Relaxed structures: Pm-3m CsAu(110) on F-43m InAs(110)

1 cell of CsAu(110) on 1 of InAs(110), with [001] along [1-10]; the film is strained by +2.2% and +2.2% in the plane and −1.3% along its normal. The learned potential PET-MAD placed the film on the substrate, for up to three pairs of terminations. DFT then relaxed up to 6 Å on each side of the interface, with the rest of the substrate held and the rest of the film rigid, and the same atoms of each slab alone.

The interface (11 As, 8 Au, 8 Cs and 11 In atoms), relaxed in r2SCAN+rVV10:
38
Lattice="4.3047 0 0 0 6.0877 0 0 0 60.48" pbc="T T F"
As 2.158 1.722 7.733
In 0.003 0.433 8.465
In 2.162 3.034 10.044
As 0.009 4.554 10.167
In 0.003 0.021 12.319
As 2.156 1.553 12.26
In 2.152 3.044 14.436
As 0 4.566 14.436
In 0 0 16.588
As 2.152 1.522 16.588
In 2.152 3.044 18.741
As 0 4.566 18.741
In 0 0 20.893
As 2.152 1.522 20.893
In 2.152 3.044 23.045
As 0 4.566 23.045
In 4.3 0.003 25.196
As 2.148 1.52 25.178
In 2.13 3.021 27.342
As 4.288 4.548 27.347
In 0.023 0.235 29.276
As 2.185 1.7 29.591
Au 3.24 5.784 31.813
Cs 0.602 2.854 32.348
Cs 0.797 5.825 35.065
Au 2.865 2.762 35.215
Cs 0.745 2.818 38.044
Au 2.898 5.862 38.044
Au 2.898 2.818 40.981
Cs 0.745 5.862 40.981
Cs 0.745 2.818 43.918
Au 2.898 5.862 43.918
Au 2.898 2.818 46.855
Cs 0.745 5.862 46.855
Cs 0.747 2.82 49.746
Au 2.892 5.864 49.838
Au 2.896 2.815 52.585
Cs 0.748 5.861 52.755

The strained slab of Pm-3m CsAu(110) alone (8 Au and 8 Cs atoms), relaxed in r2SCAN+rVV10:
16
Lattice="4.3047 0 0 0 6.0877 0 0 0 34.56" pbc="T T F"
Cs 0.752 2.835 6.975
Au 2.899 5.877 7.14
Au 2.897 2.834 9.894
Cs 0.751 5.877 9.98
Cs 0.75 2.835 12.874
Au 2.903 5.879 12.874
Au 2.903 2.835 15.811
Cs 0.75 5.879 15.811
Cs 0.75 2.835 18.748
Au 2.903 5.879 18.748
Au 2.903 2.835 21.685
Cs 0.75 5.879 21.685
Cs 0.752 2.836 24.576
Au 2.897 5.881 24.668
Au 2.901 2.832 27.415
Cs 0.753 5.878 27.585
